Relaxed structures: amorphous SiO2/HfO2 with an oxide layer of 75% Cs and 25% Pa

Each slab has the added oxide between SiO2 below and HfO2 above. Learned potentials melted, quenched and relaxed it. DFT then relaxed only its middle, for up to 12 steps.

A slab (Cs6Hf24O104Pa2Si24), relaxed in r2SCAN:
160
Lattice="10.5 0 0 0 10.5 0 0 0 30" pbc="T T F"
O 9.739 0.756 5.005
O 1.187 9.284 5.134
O 9.006 8.667 5.332
O 8.738 3.546 5.431
O 8.251 6.157 5.416
Si 10.173 9.781 5.591
O 3.973 8.956 5.734
O 6.047 0.08 5.849
O 2.245 6.961 5.791
Si 9.345 2.083 5.915
O 5.645 2.652 5.941
O 3.972 4.904 5.94
O 6.487 8.022 6.003
Si 2.411 8.58 6.006
Si 8.047 7.609 6.13
Si 8.325 4.835 6.353
Si 5.438 9.182 6.409
O 3.032 2.526 6.459
O 0.265 2.458 6.581
Si 4.377 3.445 6.573
Si 6.451 1.424 6.653
Si 2.793 5.747 6.72
O 8.058 1.578 6.776
Si 1.647 2.975 7.214
O 1.712 4.614 7.191
O 6.914 4.845 7.2
O 10.213 9.863 7.212
O 9.506 5.06 7.466
O 2.159 9.079 7.542
O 8.411 7.379 7.738
O 3.34 6.514 8.032
O 4.755 3.789 8.133
O 0.404 7.352 8.135
O 5.422 9.258 8.052
O 5.941 1.275 8.186
Si 0.667 8.96 8.156
Si 9.608 6.411 8.364
O 1.731 2.239 8.643
Si 6.05 4.673 8.581
Si 5.929 10.419 9.068
O 7.17 4.016 9.534
O 5.207 5.806 9.53
Si 3.628 6.354 9.604
O 0.44 9.48 9.627
O 7.414 10.11 9.711
O 9.975 5.923 9.894
Si 1.652 2.406 10.239
O 2.315 5.508 10.15
O 4.934 0.147 10.32
O 0.614 3.605 10.542
O 3.513 7.719 10.511
Si 0.768 5.216 10.671
O 3.136 2.626 10.784
O 1.037 1.121 11.021
O 7.901 1.889 10.986
Si 7.916 0.291 11.118
Si 7.213 3.422 11.068
Si 0.497 10.112 11.082
O 5.614 3.274 11.368
O 9.405 10.206 11.587
Si 5.121 0.076 11.937
O 1.575 9.178 11.893
Si 4.203 2.856 11.98
Si 3.034 8.358 11.953
O 7.988 4.265 12.116
O 0.678 5.565 12.24
O 6.741 10.369 12.215
O 4.234 9.34 12.453
O 4.515 1.388 12.671
Cs 8.293 6.928 12.685
O 3.561 3.921 12.995
O 2.968 7.249 13.103
Cs 9.608 2.823 13.789
Pa 2.159 5.405 13.883
O 0.783 6.208 15.197
O 7.97 6.253 15.353
O 2.628 4.516 15.569
Cs 5.25 2.971 16.161
O 8.139 3.693 16.362
Cs 9.201 8.696 16.369
Cs 4.964 7.785 16.519
O 0.448 3.36 16.593
Si 8.049 5.32 16.615
Hf 1.071 5.178 16.95
O 6.255 0.027 17.111
O 9.637 0.77 17.318
Cs 2.421 0.779 17.536
Hf 9.379 2.629 17.628
O 6.717 5.551 17.561
O 9.486 5.672 17.554
O 2.651 6.113 17.745
O 4.728 1.712 18.973
Pa 6.206 0.244 19.051
O 0.295 2.236 19.086
O 4.539 9.319 19.113
O 8.057 1.621 19.154
O 0.809 9.678 19.216
O 8.156 4.054 19.311
O 4.502 4.197 19.278
O 0.987 4.799 19.257
O 8.225 9.456 19.252
Hf 9.767 0.402 19.545
Hf 6.285 5.252 19.503
Hf 3.011 5.582 19.624
Hf 9.582 5.527 19.727
O 4.886 6.633 19.948
O 7.722 6.56 20.104
O 10.084 7.263 20.526
O 2.525 7.26 20.56
Hf 4.428 2.712 20.744
O 2.618 1.888 20.755
Hf 0.999 2.997 20.844
Hf 4.352 8.406 20.811
Hf 7.948 2.748 20.944
Hf 8.184 8.328 20.882
Hf 1.1 8.634 20.858
O 6.229 1.616 21.039
O 9.735 1.734 21.206
O 6.296 9.19 21.217
O 6.334 4.22 21.291
O 2.72 4.369 21.304
O 9.76 4.367 21.352
O 2.808 9.618 21.412
O 9.754 9.641 21.368
O 1 3.129 23
O 4.525 3.13 23.003
O 8.013 3.127 23.006
O 1.015 8.38 22.998
O 4.535 8.381 22.996
O 8.025 8.378 23.001
O 1.016 0.407 23.192
O 4.52 0.409 23.189
O 8.019 0.409 23.198
O 1.017 5.655 23.198
O 4.523 5.656 23.199
O 8.019 5.658 23.204
Hf 2.768 4.549 23.483
Hf 6.271 4.543 23.492
Hf 9.765 4.543 23.489
Hf 2.769 9.798 23.476
Hf 6.271 9.794 23.48
Hf 9.767 9.793 23.482
Hf 1.012 1.88 24.583
Hf 4.517 1.879 24.584
Hf 8.015 1.88 24.591
Hf 1.021 7.132 24.584
Hf 4.526 7.134 24.584
Hf 8.023 7.134 24.591
O 2.776 8.432 24.948
O 2.766 0.739 25.001
O 6.262 0.734 25.007
O 9.768 0.734 25.009
O 2.759 3.179 24.95
O 6.265 3.177 24.969
O 9.758 3.177 24.967
O 2.772 5.992 25.007
O 6.27 5.988 25.015
O 9.774 5.987 25.013
O 6.276 8.43 24.959
O 9.772 8.429 24.961

A slab (Cs6Hf24O104Pa2Si24), relaxed in r2SCAN:
160
Lattice="10.5 0 0 0 10.5 0 0 0 30" pbc="T T F"
O 8.508 2.124 5.212
O 8 7.351 5.223
O 0.157 7.94 5.18
O 2.84 7.321 5.262
O 0.565 1.267 5.367
O 5.411 6.386 5.427
O 2.162 9.77 5.376
O 5.884 2.443 5.452
O 3.276 1.653 5.583
O 7.429 4.682 5.58
O 9.048 9.944 5.578
Si 9.534 1 5.845
Si 1.643 8.293 5.759
Si 9.2 8.319 5.829
Si 7.337 3.072 5.886
Si 6.974 6.236 5.899
Si 1.981 0.748 5.992
Si 3.934 6.487 6.122
O 3.195 5.057 6.347
Si 4.66 1.943 6.402
O 4.979 0.571 7.217
O 9.583 1.3 7.449
O 9.196 7.953 7.432
O 1.437 8.235 7.356
O 7.467 2.858 7.494
O 4.41 3.12 7.491
O 7.012 6.582 7.5
O 1.915 0.639 7.637
Si 3.121 4.091 7.635
O 4.149 7.168 7.563
O 1.792 3.168 7.766
O 7.395 0.229 8.064
Si 8.22 1.629 8.252
Si 5.835 0.018 8.47
Si 8.152 7.243 8.46
Si 1.863 1.843 8.729
O 3.153 4.992 8.932
Si 1.536 8.216 8.928
O 5.468 9.017 8.872
Si 4.422 7.805 8.993
O 8.869 5.958 9.237
O 1.226 6.72 9.457
O 3.049 8.535 9.476
O 3.199 1.915 9.641
O 5.578 1.133 9.68
O 7.77 8.216 9.676
O 0.512 9.207 9.679
O 0.7 1.684 9.826
O 8.367 1.947 9.793
O 4.842 6.603 10.041
Si 3.943 5.228 10.286
Si 4.562 2.187 10.447
O 4.796 3.864 10.548
Si 9.036 5.511 10.794
Si 1.328 6.362 11.032
O 8.322 4.125 11.163
Si 8.404 2.511 11.297
O 0.092 5.368 11.303
Si 7.899 8.202 11.328
Si 0.31 9.174 11.295
O 2.796 5.705 11.38
Si 0.787 1.653 11.488
O 8.348 6.65 11.715
O 9.255 9.091 11.691
O 1.113 7.803 11.832
O 0.961 0.012 11.921
O 4.637 1.755 11.994
O 9.753 1.978 11.99
O 6.648 8.613 12.141
O 7.209 2.015 12.226
O 1.851 2.548 12.156
Cs 4.026 9.391 12.343
Si 5.849 1.85 13.143
Cs 5.681 5.989 13.319
O 5.818 0.524 13.992
O 5.655 3.153 14.068
Cs 8.666 0.145 14.58
Cs 2.776 1.984 14.644
Cs 9.59 6.366 15.05
O 7.173 5.069 15.649
O 4.022 4.936 16.054
Pa 6.077 3.654 16.28
Cs 5.39 9.75 16.381
O 7.784 2.31 16.877
O 1.353 3.276 16.948
O 8.046 7.931 16.896
O 4.758 2.27 17.029
Hf 2.509 4.927 17.2
O 1.208 6.482 17.163
O 9.875 0.856 18.54
O 2.933 0.986 18.717
Hf 7.91 7.645 18.719
Hf 8.113 2.137 18.806
Pa 1.103 2.174 18.773
O 3.012 3.637 18.824
O 6.363 3.583 18.786
O 3.164 6.157 18.798
O 6.236 6.298 18.783
O 2.979 8.704 18.818
O 6.357 1.01 18.855
O 9.805 3.475 18.852
Hf 1.283 7.498 18.911
O 9.983 8.438 18.891
O 6.215 8.825 18.929
Hf 4.684 2.151 19.106
Hf 4.678 7.446 19.384
O 8.41 5.938 19.929
O 1.017 5.921 20.136
Hf 6.488 4.888 20.302
Hf 9.872 9.984 20.289
Hf 9.866 4.696 20.428
Hf 2.972 4.847 20.448
Hf 2.876 10.106 20.361
Hf 6.45 10.186 20.417
O 1.091 0.703 20.458
O 8.239 0.738 20.458
O 4.606 0.728 20.616
O 1.215 3.467 20.791
O 4.649 3.481 20.787
O 8.092 3.518 20.829
O 4.696 6.008 20.799
O 1.232 8.691 20.807
O 8.119 8.739 20.763
O 4.592 8.733 20.909
O 2.904 4.622 22.493
O 6.401 4.629 22.491
O 9.903 4.623 22.488
O 2.905 9.871 22.492
O 6.402 9.878 22.489
O 9.899 9.874 22.49
O 2.902 2.094 22.685
O 6.402 2.101 22.683
O 9.903 2.096 22.685
O 2.902 7.343 22.686
O 9.902 7.346 22.68
O 6.402 7.351 22.69
Hf 1.153 3.21 22.975
Hf 4.651 3.214 22.974
Hf 8.153 3.215 22.972
Hf 1.153 8.46 22.972
Hf 4.651 8.463 22.977
Hf 8.153 8.465 22.973
Hf 2.901 0.624 24.077
Hf 6.402 0.628 24.073
Hf 9.901 0.625 24.075
Hf 2.901 5.874 24.078
Hf 6.401 5.877 24.078
Hf 9.901 5.876 24.072
O 1.152 4.58 24.446
O 4.653 4.582 24.449
O 8.152 4.582 24.446
O 1.15 9.83 24.443
O 4.653 9.832 24.45
O 8.152 9.833 24.448
O 1.152 1.772 24.504
O 4.651 1.773 24.501
O 8.151 1.775 24.498
O 1.149 7.023 24.501
O 4.65 7.023 24.505
O 8.155 7.025 24.5

A slab (Cs6Hf24O104Pa2Si24), relaxed in r2SCAN:
160
Lattice="10.5 0 0 0 10.5 0 0 0 30" pbc="T T F"
O 2.934 7.616 5.009
O 2.021 5.082 5.162
O 2.283 10.496 5.377
O 10.009 3.853 5.528
O 4.697 5.555 5.567
Si 3.159 6.142 5.693
O 1.854 2.555 5.782
O 7.084 4.106 5.783
Si 2.674 8.983 5.891
Si 1.091 3.98 5.961
O 6.705 0.15 6.141
O 4.266 1.364 6.348
O 9.384 10.019 6.338
Si 2.622 1.268 6.361
Si 8.585 3.684 6.374
Si 6.032 5.204 6.457
O 4.204 9.258 6.468
Si 5.177 0.056 6.748
O 8.49 2.088 6.718
O 6.965 6.523 6.71
O 1.292 8.655 6.722
Si 8.154 0.487 6.869
O 9.471 7.399 6.941
Si 10.236 8.835 7.133
O 2.877 6.383 7.28
O 1.141 4.42 7.527
O 8.774 4.814 7.555
Si 8.352 6.4 7.573
O 2.164 1.002 7.92
O 5.543 4.683 7.931
Si 2.068 5.465 8.343
O 5.476 10.496 8.311
O 8.065 0.122 8.447
O 10.206 9.215 8.714
O 3.335 4.929 9.239
O 8.163 6.5 9.167
Si 4.942 5.193 9.397
O 1.129 6.185 9.436
Si 2.557 0.913 9.488
Si 8.844 9.706 9.495
O 4.004 1.632 9.646
O 5.593 6.711 9.597
Si 5.401 0.825 9.681
O 2.725 9.807 9.691
O 7.597 8.756 9.966
O 6.659 1.822 10.123
Si 7.071 7.226 10.134
O 9.317 0.232 10.61
O 1.552 1.507 10.611
Cs 9.635 3.77 10.584
O 5.32 4.368 10.749
Si 1.391 6.804 10.957
O 0.701 8.32 10.954
Si 2.188 9.017 10.995
O 5.533 0.031 11.149
O 2.924 7.543 11.094
Si 6.518 1.263 11.693
O 7.224 6.815 11.67
Si 9.231 0.031 12.225
O 0.887 5.947 12.175
O 2.238 10.078 12.21
Si 1.578 1.119 12.28
Si 5.593 3.977 12.318
O 5.661 2.355 12.515
O 7.815 0.869 12.553
O 9.19 9.015 12.584
O 10.467 0.975 12.717
O 7.116 4.463 12.671
Si 7.386 6.043 13.073
O 2.317 2.067 13.247
O 4.619 4.601 13.429
O 8.808 6.192 13.713
Pa 0.037 7.613 13.881
Cs 4.558 9.132 13.958
O 6.212 6.485 14.1
O 1.705 8.39 14.58
Cs 0.134 3.411 14.757
Si 4.97 5.575 14.778
O 3.818 6.615 15.107
O 9.565 9.002 15.117
O 0.544 6.134 15.433
Cs 7.187 2.236 15.676
O 5.476 4.726 16.046
Cs 3.117 1.763 16.08
Cs 8.013 6.157 16.658
Pa 2.162 6.666 16.714
Hf 10.269 9.874 16.721
O 0.447 1.254 16.831
O 2.997 4.872 17.122
O 8.616 0.541 17.345
O 1.059 8.423 17.369
O 8.988 8.628 17.76
O 5.694 10.317 17.781
O 5.829 2.651 17.945
O 9.085 3.483 18.09
Hf 4.891 4.385 18.123
O 3.505 7.166 18.449
Hf 9.893 1.677 18.636
Hf 7.579 9.848 18.649
O 0.97 6.262 18.722
O 6.553 7.946 18.771
O 3.605 2.906 18.875
O 0.895 3.137 18.985
Hf 4.702 8.745 18.984
O 3.32 10.243 19.027
O 6.284 5.353 19.127
O 0.294 10.204 19.084
Hf 4.946 1.328 19.201
Hf 10.302 8.081 19.191
Hf 10.083 4.698 19.338
O 8.988 6.444 19.366
O 8.353 0.828 19.895
O 5.886 10.003 20.201
Hf 2.552 6.576 20.346
Hf 2.308 3.231 20.408
Hf 7.251 6.824 20.362
O 8.5 8.825 20.412
O 3.696 4.898 20.491
O 1.432 8.303 20.451
Hf 1.835 10.354 20.54
O 3.37 1.447 20.819
O 6.038 1.921 20.802
O 4.303 7.884 20.776
O 0.712 1.543 20.945
O 8.986 4.16 20.93
O 1.047 4.969 20.929
Hf 7.308 10.427 21.644
Hf 7.202 3.458 21.707
O 6.345 5.464 21.745
O 8.752 6.71 22.033
O 6.731 8.205 22.299
O 3.204 10.014 22.298
O 8.099 1.844 22.427
O 2.839 3.369 22.423
O 3.058 6.629 22.438
O 0.714 9.989 22.421
Hf 4.415 1.377 22.56
Hf 10.021 1.235 22.712
O 5.463 3.196 22.712
Hf 4.358 4.99 22.737
Hf 10.054 5.057 22.677
O 0.6 6.848 22.675
Hf 4.646 8.414 22.746
O 0.209 3.153 22.916
O 5.642 10.338 22.984
Hf 9.717 8.357 23.083
O 8.714 10.15 23.08
O 8.145 4.57 23.457
Hf 7.271 6.434 23.536
O 5.276 6.581 23.798
Hf 2.022 10.087 24.01
Hf 1.846 3.202 24.117
Hf 1.961 6.74 24.136
O 3.234 1.419 24.223
O 0.73 1.237 24.404
O 3.227 4.845 24.446
O 3.315 8.465 24.376
O 0.75 5.028 24.457
O 8.547 7.561 24.488
O 0.788 8.498 24.561

A slab (Cs6Hf24O104Pa2Si24), relaxed in r2SCAN:
160
Lattice="10.5 0 0 0 10.5 0 0 0 30" pbc="T T F"
O 0.076 7.246 5.034
O 2.615 6.814 5.21
O 3.907 4.44 5.615
O 7.717 6.801 5.563
O 5.443 2.107 5.701
O 1.752 9.341 5.676
O 6.523 4.466 5.752
Si 1.427 7.761 5.786
O 3.986 0.092 5.86
O 5.176 6.732 5.852
Si 3.738 6.014 6.043
Si 9.23 7.217 5.963
O 6.92 10.473 6.046
O 9.103 8.836 6.149
Si 5.208 3.607 6.178
Si 6.545 5.991 6.319
Si 5.449 0.635 6.38
Si 2.524 10.424 6.608
O 1.488 1.186 6.833
Si 8.323 10.082 6.817
O 9.348 0.839 7.019
O 10.342 3.313 7.048
O 9.539 5.99 7.007
O 1.266 7.563 7.402
Si 0.108 1.765 7.528
O 3.376 6.123 7.628
O 5.057 3.62 7.794
Si 10.142 4.735 7.828
O 5.37 0.556 7.999
O 6.45 5.825 7.97
O 2.964 9.984 8.126
O 7.96 9.428 8.243
O 1.083 5.178 8.438
Si 2.001 6.512 8.399
Si 5.653 4.68 8.857
Si 4.172 0.146 9.005
O 0.37 1.973 9.08
O 9.106 4.514 9.079
O 3.542 1.498 9.665
O 9.834 0.046 9.85
O 6.558 3.695 9.758
O 2.369 7.163 9.813
Si 8.64 9.487 9.773
O 4.472 5.179 9.868
O 9.265 8.039 10.225
O 4.711 9.753 10.247
Si 10.378 1.469 10.607
Si 9.389 4.428 10.666
O 7.563 9.999 10.932
Si 2.835 1.709 11.099
O 10.228 3.138 11.056
O 10.157 5.739 11.168
O 1.346 1.189 11.315
Si 6.705 3.476 11.339
Si 3.953 4.609 11.29
O 2.998 3.307 11.43
Si 2.428 7.275 11.415
Si 9.894 7.314 11.581
O 6.837 1.933 11.747
O 8.036 4.354 11.661
Si 4.292 9.785 11.819
O 0.976 7.686 11.948
O 9.375 1.137 11.994
O 5.363 4.151 12.044
O 3.133 5.857 11.974
O 3.37 8.46 11.987
Si 7.852 0.656 12.059
O 3.638 0.739 12.155
Cs 6.417 6.86 12.877
O 9.022 7.503 12.852
O 5.39 9.597 12.962
O 7.553 0.237 13.605
Cs 10.435 3.703 13.926
Si 6.221 10.08 14.31
Cs 4.248 4.34 14.836
O 6.581 8.745 15.125
Cs 2.427 9.965 15.133
O 5.383 0.619 15.198
Cs 9.478 7.118 15.581
O 6.36 6.032 15.969
O 3.882 7.529 16.364
O 3.344 2.101 16.696
O 6.271 2.973 16.719
O 2.061 4.989 16.681
Cs 9.061 1.206 16.798
Hf 5.763 7.808 16.775
Hf 5.213 1.356 17.128
O 8.731 4.778 17.282
O 1.354 8.494 17.361
Hf 6.722 4.78 17.504
Hf 2.344 6.823 17.559
O 5.827 9.766 17.591
O 9.16 8.877 17.681
Hf 2.521 3.471 17.869
O 4.392 4.439 18.218
O 6.514 6.813 18.456
O 0.585 3.224 18.592
O 0.544 6.341 18.625
O 4.371 0.957 18.948
O 7.064 1.419 18.91
Hf 9.684 4.894 19.045
O 0.158 0.405 19.104
O 3.595 6.797 19.091
Pa 10.434 8.732 19.1
O 7.377 4.35 19.406
Hf 6.219 10.092 19.574
O 2.784 3.342 19.952
O 7.805 8.992 20.049
Hf 4.115 4.944 20.192
O 1.693 8.735 20.293
Hf 0.324 1.844 20.431
O 8.918 6.339 20.393
Hf 7.123 7.164 20.397
O 5.136 8.647 20.405
Pa 7.43 2.623 20.637
O 9.498 3.486 20.56
Hf 3.898 1.79 20.683
O 5.283 3.348 20.798
Hf 3.334 7.832 20.807
O 9.053 1.065 21.139
O 5.532 6.059 21.148
O 5.731 0.82 21.185
O 2.091 1.006 21.152
O 2.567 5.941 21.163
O 0.374 2.071 22.801
O 3.864 2.07 22.8
O 7.37 2.066 22.798
O 0.377 7.318 22.782
O 3.86 7.318 22.783
O 7.37 7.312 22.779
O 0.372 4.788 22.993
O 3.872 4.789 22.994
O 7.372 4.784 22.984
O 0.375 10.043 22.983
O 3.87 10.043 22.983
O 7.372 10.039 22.977
Hf 2.122 0.662 23.281
Hf 5.622 0.656 23.276
Hf 9.123 0.656 23.276
Hf 2.122 5.906 23.272
Hf 5.622 5.9 23.267
Hf 9.122 5.899 23.267
Hf 0.372 3.319 24.388
Hf 3.872 3.319 24.387
Hf 7.372 3.317 24.384
Hf 0.374 8.566 24.368
Hf 3.87 8.568 24.369
Hf 7.372 8.565 24.363
O 2.12 7.273 24.747
O 5.62 7.272 24.734
O 9.123 7.269 24.735
O 2.121 2.023 24.763
O 5.622 2.021 24.753
O 9.122 2.019 24.756
O 2.122 4.468 24.806
O 5.625 4.465 24.806
O 9.118 4.464 24.805
O 2.122 9.716 24.8
O 5.624 9.712 24.795
O 9.121 9.709 24.793

A slab (Cs6Hf24O104Pa2Si24), relaxed in r2SCAN:
160
Lattice="10.5 0 0 0 10.5 0 0 0 30" pbc="T T F"
O 3.533 9.895 5.046
O 1.272 0.677 5.135
O 3.287 2.171 5.102
O 3.229 7.18 5.395
O 9.991 2.781 5.489
Si 2.821 0.724 5.649
O 2.45 4.68 5.613
O 9.232 0.253 5.838
O 5.011 3.895 5.79
Si 0.002 1.269 5.896
O 7.404 2.807 5.945
Si 3.462 3.5 6.009
Si 3.416 8.642 6.077
Si 2.376 6.126 6.307
Si 8.826 3.444 6.417
O 8.62 5.064 6.516
O 0.836 6.633 6.469
Si 6.089 3.212 6.793
O 1.993 8.897 6.872
O 4.726 8.61 7.01
O 7.237 9.408 6.964
Si 8.752 9.887 7.138
O 6.768 6.92 7.209
O 3.221 0.674 7.255
O 9.786 8.64 7.31
Si 0.744 7.982 7.399
O 0.48 1.343 7.455
O 5.498 1.942 7.615
O 3.233 3.182 7.608
Si 7.53 5.58 7.631
Si 6.188 8.374 7.627
O 6.457 4.384 7.844
O 3.021 6.167 7.822
O 9.069 2.975 7.959
Si 3.953 1.817 8.157
O 8.807 0.345 8.457
Si 9.789 1.639 8.516
O 1.224 7.743 8.948
O 8.457 5.657 9
Si 2.049 6.326 9.205
O 6.167 8.65 9.192
O 0.685 5.413 9.4
O 3.757 1.663 9.715
O 10.213 1.676 10.03
Si 9.679 5.451 10.087
O 3.029 6.251 10.466
Cs 6.879 2.778 10.748
Si 6.427 9.198 10.719
O 9.706 4.031 10.882
O 7.323 10.447 11.012
Si 3.247 2.467 11.054
O 1.684 2.76 11.084
O 3.999 3.879 11.103
O 9.337 6.566 11.228
O 4.851 9.532 11.205
Si 0.065 2.674 11.275
Cs 0.237 9.456 11.349
O 6.976 7.848 11.455
Si 3.482 5.323 11.791
O 3.741 1.391 12.174
Si 8.189 7.183 12.293
O 4.894 5.912 12.407
Si 4.193 10.351 12.394
O 10.131 2.12 12.667
O 2.339 5.166 12.834
O 7.455 5.955 13.136
O 2.894 9.547 13.052
O 8.936 8.132 13.316
Si 5.985 5.258 13.432
O 6.126 3.701 13.523
Cs 8.083 0.515 13.809
O 5.099 10.295 13.787
Cs 0.29 4.385 14.269
O 5.542 5.8 15.01
Pa 3.63 9.382 15.024
O 3.288 7.293 15.337
O 2.175 0.181 15.833
Cs 8.494 7.026 15.778
Si 4.621 6.654 16.015
Cs 5.664 3.066 16.161
O 5.486 8.072 16.251
O 4.806 0.297 16.633
O 8.517 2.36 17.23
O 4.274 5.898 17.422
Hf 2.9 0.607 17.593
O 7.77 9.14 17.672
Hf 5.768 9.392 17.742
O 3.529 9.178 17.875
O 2.988 2.414 18.367
O 6.741 0.556 19.033
Pa 8.424 2.209 19.085
O 1.758 10.442 19.179
O 7.314 4.258 19.311
O 5.131 8.056 19.313
O 9.661 0.352 19.432
Hf 3.714 5.734 19.354
O 10.017 7.439 19.428
Hf 8.652 9.048 19.427
O 9.906 4.003 19.474
O 7.54 7.207 19.457
O 4.547 3.774 19.635
O 4.225 0.709 19.705
Si 3.606 2.34 19.927
O 2.497 7.313 19.899
Hf 3.337 9.169 19.914
O 2.114 4.818 19.954
Hf 8.72 5.675 19.955
O 2.145 2.21 20.788
Hf 0.7 0.421 20.863
Hf 5.975 0.528 20.906
Hf 0.769 3.819 20.942
O 7.287 9.329 20.944
O 7.214 2.227 20.996
Hf 6.124 4.004 20.964
Hf 6.233 7.54 20.966
Hf 0.79 7.608 20.997
O 4.817 5.873 21.145
O 10.101 2.147 21.412
O 4.688 2.277 21.435
O 10.242 5.738 21.441
O 9.981 9.186 21.385
O 1.954 9.3 21.401
O 7.394 5.674 21.456
O 4.775 9.252 21.466
O 0.685 0.48 23.092
O 5.934 0.489 23.078
O 0.687 3.981 23.095
O 5.935 3.987 23.078
O 0.687 7.483 23.095
O 5.936 7.488 23.074
O 3.407 0.483 23.273
O 8.659 0.493 23.285
O 3.409 3.987 23.276
O 8.661 3.989 23.283
O 3.406 7.486 23.272
O 8.663 7.491 23.284
Hf 4.526 2.236 23.559
Hf 9.777 2.239 23.579
Hf 4.525 5.738 23.559
Hf 9.778 5.739 23.579
Hf 4.525 9.236 23.557
Hf 9.777 9.242 23.577
Hf 1.945 0.482 24.672
Hf 7.186 0.491 24.666
Hf 1.946 3.983 24.674
Hf 7.187 3.99 24.666
Hf 1.945 7.484 24.674
Hf 7.187 7.491 24.663
O 0.655 2.233 25.047
O 5.896 2.243 25.035
O 5.894 5.743 25.033
O 5.895 9.241 25.031
O 3.096 2.233 25.091
O 8.337 2.243 25.101
O 0.65 5.732 25.052
O 3.093 5.737 25.091
O 8.335 5.741 25.096
O 0.65 9.24 25.051
O 3.094 9.231 25.091
O 8.335 9.242 25.097

A slab (Cs6Hf24O104Pa2Si24), relaxed in r2SCAN:
160
Lattice="10.5 0 0 0 10.5 0 0 0 30" pbc="T T F"
O 5.259 4.156 5.13
O 2.559 4.74 5.061
O 4.433 6.752 5.074
O 10.474 4.151 5.398
Si 4.066 5.213 5.508
O 2.59 8.597 5.507
O 5.955 1.586 5.615
O 5.133 9.379 5.57
O 7.864 3.404 5.808
O 10.284 9.016 5.785
Si 4.122 8.143 5.913
Si 6.244 3.152 5.995
Si 1.242 4.993 6.012
O 0.971 6.608 6.044
O 7.634 10.082 6.072
Si 6.064 0.06 6.229
Si 1.165 8.214 6.215
Si 9.262 3.897 6.472
Si 8.955 9.348 6.711
O 3.843 5.244 7.107
O 9.126 5.378 7.114
O 8.441 7.936 7.285
O 5.896 3.523 7.541
O 4.256 7.725 7.512
O 1.379 4.453 7.564
O 5.434 0.229 7.728
O 9.848 2.943 7.687
O 1.408 8.662 7.748
O 6.817 6.023 7.888
O 9.446 10.3 7.925
Si 8.358 6.497 7.965
Si 3.867 6.323 8.301
Si 6.134 4.733 8.602
Si 0.545 3.571 8.661
Si 2.391 8.556 9.1
O 2.669 6.925 9.213
Si 5.309 10.158 9.22
O 4.846 5.473 9.293
O 3.829 9.364 9.324
O 6.874 9.529 9.303
Si 8.442 10.096 9.295
O 8.905 6.572 9.438
O 1.436 2.475 9.463
O 7.124 4.192 9.775
O 10.499 4.54 9.831
O 8.379 1.017 10.049
O 9.284 9.026 10.144
O 5.173 0.812 10.341
O 1.443 9.003 10.364
Si 9.796 5.797 10.516
Si 0.025 8.542 11.016
Si 1.541 2.018 11.06
O 0.248 6.921 11.156
O 2.691 0.865 11.274
Si 7.544 4.293 11.342
O 0.045 1.45 11.409
Si 8.933 1.511 11.482
Si 4.295 0.771 11.738
O 8.782 5.316 11.663
O 8.189 2.898 11.819
O 1.779 3.205 12.108
O 6.345 4.864 12.192
O 3.695 5.25 12.336
O 4.752 9.804 12.379
O 10.136 8.994 12.525
O 4.535 2.028 12.698
O 8.56 0.624 12.771
Si 5.146 5.652 12.946
O 5.362 7.257 12.872
O 7.369 8.872 12.903
Si 5.756 8.816 13.312
Si 8.779 9.608 13.331
Cs 2.45 7.756 13.412
Pa 3.228 3.577 13.722
O 5.026 4.921 14.39
Cs 9.421 6.6 14.849
O 5.432 9.076 14.826
O 9.142 9.531 14.855
O 2.626 2.225 14.953
Cs 10.12 2.158 15.09
O 1.996 5.055 15.167
Cs 3.258 10.209 16.36
Cs 7.151 10.433 16.647
Cs 6.266 5.167 16.821
Pa 2.085 5.247 17.224
O 3.512 6.928 17.422
O 0.479 6.743 17.47
O 7.494 2.761 17.576
O 0.686 3.468 17.657
O 3.56 3.774 18.04
O 2.097 1.038 19.105
O 9.149 1.003 19.138
O 1.951 8.747 19.123
O 5.625 9.022 19.088
Hf 0.336 2.287 19.195
O 8.982 8.815 19.162
O 5.467 1.48 19.345
O 8.789 6.346 19.263
O 5.584 6.49 19.321
Hf 0.211 7.529 19.31
Hf 3.761 7.663 19.294
Hf 7.536 2.367 19.383
O 2.098 6.18 19.357
Hf 3.611 2.431 19.524
Hf 7.245 7.831 19.683
O 9.384 3.429 20.015
O 1.688 3.316 20.27
O 7.005 4.081 20.377
Hf 1.988 10.182 20.725
Hf 5.498 10.414 20.738
O 4.025 3.951 20.816
Hf 8.857 5.138 20.793
O 3.797 9.19 20.819
Hf 9.117 10.254 20.778
Hf 2.197 5.054 20.944
Hf 5.513 5.267 20.878
O 0.269 9.009 20.964
O 0.242 6.11 21.124
O 7.259 9.177 21.1
O 0.294 1.077 21.215
O 7.327 1.154 21.237
O 3.722 1.167 21.281
O 3.769 6.493 21.264
O 7.253 6.484 21.34
O 2.021 0.003 22.94
O 5.519 0.004 22.94
O 9.023 0.004 22.941
O 2.019 5.254 22.939
O 5.521 5.255 22.939
O 9.022 5.254 22.938
O 2.021 2.529 23.133
O 5.521 2.53 23.135
O 9.018 2.53 23.132
O 2.02 7.781 23.131
O 5.521 7.781 23.134
O 9.02 7.78 23.132
Hf 0.269 1.414 23.422
Hf 3.77 1.414 23.423
Hf 7.269 1.415 23.424
Hf 0.269 6.665 23.421
Hf 3.77 6.666 23.421
Hf 7.27 6.666 23.422
Hf 2.021 4 24.522
Hf 5.521 4.001 24.522
Hf 9.02 4.001 24.522
Hf 2.021 9.25 24.523
Hf 5.521 9.251 24.524
Hf 9.021 9.25 24.524
O 0.271 0.045 24.898
O 3.77 0.044 24.898
O 7.27 0.043 24.898
O 0.27 2.853 24.945
O 3.77 2.854 24.948
O 0.269 5.295 24.895
O 3.769 5.295 24.895
O 7.272 5.294 24.895
O 0.271 8.102 24.947
O 3.769 8.103 24.947
O 7.271 8.102 24.949
O 7.27 2.853 24.95
